Relaxed structures: BaGa2Se2Te2

In BaGa2Se2Te2, every Ba atom was replaced by Ca or Pb. Each began in the structure of BaGa2Se2Te2, and the atoms and the lattice relaxed within its symmetry.

BaGa2Se2Te2 (Cccm), relaxed in PBEsol (our DFT code):
{"group": "Cccm", "cell": {"a": 6.511, "b": 11.759, "c": 11.485}, "sites": [["Ba", "4a", 0, 0, 0.25], ["Ga", "8l", 0.0113, 0.2599, 0.5], ["Se", "8l", 0.2314, 0.0907, 0.5], ["Te", "8k", 0.25, 0.25, 0.1744]]}

BaGa2Se2Te2 (Cccm), relaxed in WC (GPAW):
{"group": "Cccm", "cell": {"a": 6.518, "b": 11.808, "c": 11.495}, "sites": [["Ba", "4a", 0, 0, 0.25], ["Ga", "8l", 0.0105, 0.2599, 0.5], ["Se", "8l", 0.2312, 0.0905, 0.5], ["Te", "8k", 0.25, 0.25, 0.1748]]}

BaGa2Se2Te2 (Cccm), relaxed in SCAN+rVV10 (VASP):
{"group": "Cccm", "cell": {"a": 6.546, "b": 11.824, "c": 11.654}, "sites": [["Ba", "4a", 0, 0, 0.25], ["Ga", "8l", 0.0114, 0.2599, 0.5], ["Se", "8l", 0.2328, 0.0921, 0.5], ["Te", "8k", 0.25, 0.25, 0.171]]}

BaGa2Se2Te2 (Cccm), relaxed in HSE06 (our DFT code):
{"group": "Cccm", "cell": {"a": 6.581, "b": 11.953, "c": 11.764}, "sites": [["Ba", "4a", 0, 0, 0.25], ["Ga", "8l", 0.0117, 0.2604, 0.5], ["Se", "8l", 0.2307, 0.0948, 0.5], ["Te", "8k", 0.25, 0.25, 0.1691]]}

BaGa2Se2Te2 (Cccm), relaxed in HISS (our DFT code):
{"group": "Cccm", "cell": {"a": 6.555, "b": 11.899, "c": 11.729}, "sites": [["Ba", "4a", 0, 0, 0.25], ["Ga", "8l", 0.0119, 0.2604, 0.5], ["Se", "8l", 0.231, 0.0955, 0.5], ["Te", "8k", 0.25, 0.25, 0.1679]]}

CaGa2Se2Te2 (Cccm), relaxed in PBEsol (our DFT code):
{"group": "Cccm", "cell": {"a": 6.494, "b": 10.747, "c": 11.041}, "sites": [["Ca", "4a", 0, 0, 0.25], ["Ga", "8l", 0.0112, 0.2673, 0.5], ["Se", "8l", 0.2202, 0.0764, 0.5], ["Te", "8k", 0.25, 0.25, 0.1814]]}

CaGa2Se2Te2 (Cccm), relaxed in WC (GPAW):
{"group": "Cccm", "cell": {"a": 6.504, "b": 10.766, "c": 11.04}, "sites": [["Ca", "4a", 0, 0, 0.25], ["Ga", "8l", 0.0104, 0.2673, 0.5], ["Se", "8l", 0.22, 0.0757, 0.5], ["Te", "8k", 0.25, 0.25, 0.182]]}

CaGa2Se2Te2 (Cccm), relaxed in SCAN+rVV10 (VASP):
{"group": "Cccm", "cell": {"a": 6.509, "b": 10.844, "c": 11.194}, "sites": [["Ca", "4a", 0, 0, 0.25], ["Ga", "8l", 0.011, 0.2644, 0.5], ["Se", "8l", 0.2245, 0.0785, 0.5], ["Te", "8k", 0.25, 0.25, 0.1786]]}

CaGa2Se2Te2 (Cccm), relaxed in HISS (our DFT code):
{"group": "Cccm", "cell": {"a": 6.53, "b": 10.91, "c": 11.269}, "sites": [["Ca", "4a", 0, 0, 0.25], ["Ga", "8l", 0.0116, 0.2666, 0.5], ["Se", "8l", 0.2222, 0.0823, 0.5], ["Te", "8k", 0.25, 0.25, 0.1749]]}

PbGa2Se2Te2 (Cccm), relaxed in WC (GPAW):
{"group": "Cccm", "cell": {"a": 6.514, "b": 10.927, "c": 11.204}, "sites": [["Ga", "8l", 0.0106, 0.265, 0.5], ["Pb", "4a", 0, 0, 0.25], ["Se", "8l", 0.2244, 0.0781, 0.5], ["Te", "8k", 0.25, 0.25, 0.1798]]}

PbGa2Se2Te2 (Cccm), relaxed in r2SCAN (our DFT code):
{"group": "Cccm", "cell": {"a": 6.565, "b": 11.088, "c": 11.514}, "sites": [["Ga", "8l", 0.0119, 0.2641, 0.5], ["Pb", "4a", 0, 0, 0.25], ["Se", "8l", 0.2262, 0.0832, 0.5], ["Te", "8k", 0.25, 0.25, 0.1735]]}

PbGa2Se2Te2 (Cccm), relaxed in SCAN+rVV10 (VASP):
{"group": "Cccm", "cell": {"a": 6.52, "b": 10.948, "c": 11.404}, "sites": [["Ga", "8l", 0.0108, 0.2639, 0.5], ["Pb", "4a", 0, 0, 0.25], ["Se", "8l", 0.2272, 0.0805, 0.5], ["Te", "8k", 0.25, 0.25, 0.1759]]}

PbGa2Se2Te2 (Cccm), relaxed in HSE06 (our DFT code):
{"group": "Cccm", "cell": {"a": 6.566, "b": 11.1, "c": 11.424}, "sites": [["Ga", "8l", 0.0118, 0.2649, 0.5], ["Pb", "4a", 0, 0, 0.25], ["Se", "8l", 0.2244, 0.0834, 0.5], ["Te", "8k", 0.25, 0.25, 0.1746]]}

PbGa2Se2Te2 (Cccm), relaxed in HISS (our DFT code):
{"group": "Cccm", "cell": {"a": 6.539, "b": 11.034, "c": 11.401}, "sites": [["Ga", "8l", 0.0119, 0.2652, 0.5], ["Pb", "4a", 0, 0, 0.25], ["Se", "8l", 0.2247, 0.0842, 0.5], ["Te", "8k", 0.25, 0.25, 0.1732]]}

PbGa2Se2Te2 (Cccm), held on the lattice of BaGa2Se2Te2, relaxed in PBEsol (our DFT code):
{"group": "Cccm", "cell": {"a": 6.511, "b": 11.759, "c": 11.485}, "sites": [["Ga", "8l", 0.0113, 0.2639, 0.5], ["Pb", "4a", 0, 0, 0.25], ["Se", "8l", 0.2213, 0.09, 0.5], ["Te", "8k", 0.25, 0.25, 0.1763]]}

PbGa2Se2Te2 (Cccm), held on the lattice of BaGa2Se2Te2, relaxed in WC (GPAW):
{"group": "Cccm", "cell": {"a": 6.518, "b": 11.808, "c": 11.495}, "sites": [["Ga", "8l", 0.0106, 0.2639, 0.5], ["Pb", "4a", 0, 0, 0.25], ["Se", "8l", 0.2207, 0.0897, 0.5], ["Te", "8k", 0.25, 0.25, 0.1768]]}

PbGa2Se2Te2 (Cccm), held on the lattice of BaGa2Se2Te2, relaxed in r2SCAN (our DFT code):
{"group": "Cccm", "cell": {"a": 6.581, "b": 11.918, "c": 11.804}, "sites": [["Ga", "8l", 0.012, 0.263, 0.5], ["Pb", "4a", 0, 0, 0.25], ["Se", "8l", 0.2239, 0.0934, 0.5], ["Te", "8k", 0.25, 0.25, 0.1705]]}

PbGa2Se2Te2 (Cccm), held on the lattice of BaGa2Se2Te2, relaxed in SCAN+rVV10 (VASP):
{"group": "Cccm", "cell": {"a": 6.545, "b": 11.829, "c": 11.649}, "sites": [["Ga", "8l", 0.0105, 0.2635, 0.5], ["Pb", "4a", 0, 0, 0.25], ["Se", "8l", 0.2235, 0.0918, 0.5], ["Te", "8k", 0.25, 0.25, 0.1733]]}

PbGa2Se2Te2 (Cccm), held on the lattice of BaGa2Se2Te2, relaxed in HSE06 (our DFT code):
{"group": "Cccm", "cell": {"a": 6.581, "b": 11.955, "c": 11.764}, "sites": [["Ga", "8l", 0.0118, 0.2636, 0.5], ["Pb", "4a", 0, 0, 0.25], ["Se", "8l", 0.2222, 0.0942, 0.5], ["Te", "8k", 0.25, 0.25, 0.1709]]}

PbGa2Se2Te2 (Cccm), held on the lattice of BaGa2Se2Te2, relaxed in HISS (our DFT code):
{"group": "Cccm", "cell": {"a": 6.555, "b": 11.901, "c": 11.729}, "sites": [["Ga", "8l", 0.012, 0.2638, 0.5], ["Pb", "4a", 0, 0, 0.25], ["Se", "8l", 0.2224, 0.0949, 0.5], ["Te", "8k", 0.25, 0.25, 0.1697]]}
